Relaxed structures: R-3m KYS2(10-14) on R-3m RbErS2(10-14)

1 cell of KYS2(10-14) on 1 of RbErS2(10-14), with [1-210] along [1-210]; the film is strained by +3.1% and −0.7% in the plane and −0.3% along its normal. The learned potential PET-MAD placed the film on the substrate, for up to three pairs of terminations. DFT then relaxed up to 6 Å on each side of the interface, with the rest of the substrate held and the rest of the film rigid, and the same atoms of each slab alone.

The interface (7 Er, 7 K, 7 Rb, 28 S and 7 Y atoms), relaxed in r2SCAN+rVV10:
56
Lattice="3.9993 0 0 0 8.9001 0 0 0 51.84" pbc="T T F"
Rb 0.006 6.866 6.514
S 2.002 0.622 6.562
Er 0 2.354 7.006
S 2.001 4.267 6.993
S 0.001 2.446 9.652
Rb 2.002 8.732 9.745
Er 1.999 4.362 9.757
S 0 6.201 9.967
S 2 4.314 12.544
Rb 0 1.712 12.773
Er 0 6.162 12.773
S 2 8.009 13.002
S 0 6.111 15.504
Rb 2 3.509 15.733
Er 2 7.959 15.733
S 0 0.907 15.962
S 2 7.908 18.465
Er 0 0.856 18.694
Rb 0 5.306 18.694
S 2 2.704 18.923
S 3.996 0.824 21.428
Er 1.996 2.67 21.666
Rb 1.993 7.115 21.654
S 3.995 4.513 21.899
S 1.994 2.636 24.418
Rb 3.995 0.045 24.601
Er 3.993 4.481 24.639
S 1.993 6.332 24.833
S 3.99 4.46 27.388
K 1.99 1.936 27.554
Y 1.99 6.366 27.585
S 3.989 8.277 27.757
S 1.989 6.408 30.346
K 3.989 3.869 30.497
Y 3.988 8.32 30.505
S 1.988 1.331 30.66
S 3.988 8.358 33.259
Y 1.987 1.367 33.423
K 1.986 5.817 33.423
S 3.986 3.279 33.591
S 1.988 1.394 36.187
Y 3.987 3.304 36.351
K 3.986 7.754 36.352
S 1.986 5.216 36.519
S 3.988 3.331 39.115
K 1.986 0.791 39.279
Y 1.987 5.241 39.279
S 3.986 7.153 39.447
S 1.987 5.274 42.058
K 3.987 2.772 42.216
Y 3.987 7.156 42.221
S 1.986 0.2 42.28
Y 1.987 0.35 44.918
S 3.989 7.308 44.964
S 3.988 2.116 45.278
K 1.992 4.705 45.268

The slab of R-3m RbErS2(10-14) alone (7 Er, 7 Rb and 14 S atoms), relaxed in r2SCAN+rVV10:
28
Lattice="3.9993 0 0 0 8.9001 0 0 0 32" pbc="T T F"
S 2.002 0.622 6.825
Rb 0.006 6.866 6.777
Er 0 2.354 7.269
S 2.001 4.267 7.255
S 0.001 2.446 9.914
Er 1.999 4.362 10.019
Rb 2.002 8.732 10.008
S 0 6.201 10.23
S 2 4.314 12.806
Rb 0 1.712 13.035
Er 0 6.162 13.035
S 2 8.009 13.264
S 0 6.111 15.767
Rb 2 3.509 15.996
Er 2 7.959 15.996
S 0 0.907 16.225
S 2 7.908 18.728
Er 0 0.856 18.957
Rb 0 5.306 18.957
S 2 2.704 19.186
S 0 0.82 21.722
Er 1.999 2.632 21.93
Rb 2 7.165 21.939
S 0 4.522 22.047
Er 3.999 4.61 24.642
S 1.999 2.729 24.663
S 1.999 6.316 25.096
Rb 3.998 0.112 25.176

The strained slab of R-3m KYS2(10-14) alone (7 K, 14 S and 7 Y atoms), relaxed in r2SCAN+rVV10:
28
Lattice="3.9993 0 0 0 8.9001 0 0 0 32" pbc="T T F"
K 1.984 1.908 7.072
S 3.982 4.509 7.075
Y 1.981 6.278 7.444
S 3.982 8.209 7.386
K 3.983 3.849 10.146
S 1.982 6.426 10.077
Y 3.982 8.366 10.139
S 1.982 1.346 10.292
S 3.982 8.368 12.911
Y 1.982 1.378 13.075
K 1.981 5.828 13.075
S 3.98 3.289 13.243
S 1.983 1.405 15.838
Y 3.981 3.315 16.003
K 3.981 7.765 16.003
S 1.981 5.226 16.171
S 3.982 3.341 18.767
K 1.981 0.801 18.931
Y 1.982 5.251 18.931
S 3.98 7.163 19.099
S 1.982 5.285 21.71
S 1.98 0.21 21.932
K 3.981 2.783 21.868
Y 3.981 7.166 21.873
Y 1.981 0.36 24.57
S 3.983 7.318 24.616
S 3.982 2.126 24.929
K 1.986 4.715 24.92
